Relaxed structures from a DFT study of an adlayer of dmap on Ni(111)

They can include metastable forms and reference structures, such as a clean host or a free molecule. Learned potentials proposed many of the starting structures, and made any amorphous part.

A slab (C20H48N4Ni64O4, net moment 40.8 μB), relaxed in rev-vdW-DF2 with the first 32 atoms held:
140
Lattice="9.8909 0 0 -4.9455 8.5658 0 0 0 27.5" pbc="T T F"
Ni 0 0 6
Ni 2.473 0 6
Ni 4.946 0 6
Ni 7.418 0 6
Ni -1.236 2.141 6
Ni 1.236 2.141 6
Ni 3.709 2.141 6
Ni 6.182 2.141 6
Ni -2.473 4.283 6
Ni 0 4.283 6
Ni 2.473 4.283 6
Ni 4.946 4.283 6
Ni -3.709 6.424 6
Ni -1.236 6.424 6
Ni 1.236 6.424 6
Ni 3.709 6.424 6
Ni 0 1.428 8.019
Ni 2.473 1.428 8.019
Ni 4.946 1.428 8.019
Ni 7.418 1.428 8.019
Ni -1.236 3.569 8.019
Ni 1.236 3.569 8.019
Ni 3.709 3.569 8.019
Ni 6.182 3.569 8.019
Ni -2.473 5.71 8.019
Ni 0 5.71 8.019
Ni 2.473 5.71 8.019
Ni 4.946 5.71 8.019
Ni -3.709 7.852 8.019
Ni -1.236 7.852 8.019
Ni 1.236 7.852 8.019
Ni 3.709 7.852 8.019
Ni 1.239 0.718 10.012
Ni 3.711 0.718 10.006
Ni 6.185 0.718 10.012
Ni 8.656 0.718 10.006
Ni -1.235 5 10.006
Ni 1.239 5.001 10.011
Ni 3.71 5 10.006
Ni 6.185 5.001 10.012
Ni 0.008 2.827 10.078
Ni 4.954 2.827 10.078
Ni 2.476 2.869 10.058
Ni 7.422 2.87 10.058
Ni 0.008 7.11 10.078
Ni 4.953 7.109 10.078
Ni -2.469 7.152 10.058
Ni 2.477 7.152 10.058
Ni 2.473 0.02 12.016
Ni 7.418 0.019 12.015
Ni -2.472 4.303 12.016
Ni 0.006 4.272 11.97
Ni 2.473 4.303 12.015
Ni 4.952 4.272 11.969
Ni -4.939 8.555 11.969
Ni 0.006 8.555 11.969
Ni -1.203 2.155 12.086
Ni 1.212 2.161 12.107
Ni 3.743 2.154 12.085
Ni 6.158 2.161 12.106
Ni -1.203 6.438 12.085
Ni 1.213 6.443 12.106
Ni 3.742 6.437 12.085
Ni 6.158 6.444 12.107
O 2.532 1.396 13.474
O 7.476 1.393 13.473
O -2.415 5.679 13.472
O 2.531 5.676 13.475
H -0.521 3.847 14.172
H 4.413 3.831 14.166
H -0.516 8.13 14.169
H 4.41 8.111 14.168
H -0.064 1.217 14.609
H 4.882 1.24 14.626
H -0.065 5.523 14.616
H 4.881 5.502 14.619
C 2.78 0.844 14.788
C 7.723 0.846 14.789
C -2.167 5.133 14.788
C 2.777 5.125 14.789
H 7.026 0 14.908
C 4.221 0.393 14.877
C 9.16 0.379 14.871
H 2.082 4.275 14.901
H 7.034 4.28 14.904
C -0.726 4.679 14.876
C 4.215 4.662 14.874
H -2.854 8.555 14.897
H 1.49 2.319 15.727
H 6.457 2.344 15.724
H -3.449 6.618 15.721
H 1.501 6.61 15.732
H 3.239 2.66 15.834
H 8.21 2.666 15.814
H 3.252 6.942 15.822
H -1.698 6.952 15.825
H 9.385 0.05 15.892
H 4.442 0.058 15.897
C 2.49 1.864 15.902
C 7.453 1.878 15.896
H 4.437 4.327 15.893
H -0.502 4.351 15.898
C -2.451 6.159 15.898
C 2.5 6.15 15.901
H 1.144 4.037 17.038
H 6.054 4.06 17.045
H -3.826 8.314 17.035
H 1.132 8.349 17.046
N 2.593 1.25 17.229
N 7.56 1.277 17.229
N 2.612 5.544 17.231
N -2.351 5.551 17.228
C 1.347 0.631 17.648
H 0.492 1.33 17.578
H 5.462 1.371 17.584
H 0.514 5.615 17.593
H 5.44 5.651 17.574
C 6.313 0.666 17.655
C 1.372 4.917 17.655
C 6.289 4.946 17.652
H -1.06 2.837 17.879
H 3.852 2.813 17.895
H -1.069 7.099 17.884
H 3.864 7.117 17.886
C 3.098 2.118 18.289
C 8.06 2.163 18.276
C -1.835 6.419 18.282
C 3.103 6.431 18.282
H 1.429 0.301 18.694
H 6.397 0.34 18.702
H 7.268 2.789 18.728
H 1.463 4.583 18.698
H 6.368 4.624 18.7
H 2.303 7.046 18.736
H 2.303 2.721 18.767
H -2.62 7.04 18.754
H 3.564 1.503 19.078
H 8.505 1.56 19.086
H -1.379 5.803 19.076
H 3.557 5.83 19.088

A slab (Ni64, net moment 39.7 μB), relaxed in rev-vdW-DF2 with the first 32 atoms held:
64
Lattice="9.8909 0 0 -4.9455 8.5658 0 0 0 27.5" pbc="T T F"
Ni 0 0 6
Ni 2.473 0 6
Ni 4.946 0 6
Ni 7.418 0 6
Ni -1.236 2.141 6
Ni 1.236 2.141 6
Ni 3.709 2.141 6
Ni 6.182 2.141 6
Ni -2.473 4.283 6
Ni 0 4.283 6
Ni 2.473 4.283 6
Ni 4.946 4.283 6
Ni -3.709 6.424 6
Ni -1.236 6.424 6
Ni 1.236 6.424 6
Ni 3.709 6.424 6
Ni 0 1.428 8.019
Ni 2.473 1.428 8.019
Ni 4.946 1.428 8.019
Ni 7.418 1.428 8.019
Ni -1.236 3.569 8.019
Ni 1.236 3.569 8.019
Ni 3.709 3.569 8.019
Ni 6.182 3.569 8.019
Ni -2.473 5.71 8.019
Ni 0 5.71 8.019
Ni 2.473 5.71 8.019
Ni 4.946 5.71 8.019
Ni -3.709 7.852 8.019
Ni -1.236 7.852 8.019
Ni 1.236 7.852 8.019
Ni 3.709 7.852 8.019
Ni 1.241 0.712 10.032
Ni 3.712 0.712 10.032
Ni 6.185 0.712 10.032
Ni 8.658 0.712 10.031
Ni 0.004 2.852 10.032
Ni 2.476 2.853 10.032
Ni 4.949 2.853 10.032
Ni 7.422 2.853 10.031
Ni -1.233 4.995 10.031
Ni 1.24 4.994 10.031
Ni 3.713 4.994 10.031
Ni 6.185 4.995 10.031
Ni -2.47 7.137 10.032
Ni 0.003 7.136 10.031
Ni 2.477 7.136 10.032
Ni 4.949 7.136 10.031
Ni 2.476 -0.001 12.029
Ni -1.234 2.14 12.028
Ni 1.24 2.14 12.029
Ni 3.712 2.14 12.029
Ni 6.185 2.14 12.028
Ni -2.47 4.281 12.028
Ni 0.003 4.281 12.027
Ni 2.475 4.281 12.028
Ni 4.948 4.281 12.028
Ni -3.706 6.422 12.028
Ni -1.234 6.423 12.027
Ni 1.24 6.423 12.027
Ni 3.712 6.422 12.028
Ni -4.943 8.564 12.027
Ni 0.003 8.564 12.028
Ni 2.476 8.564 12.028
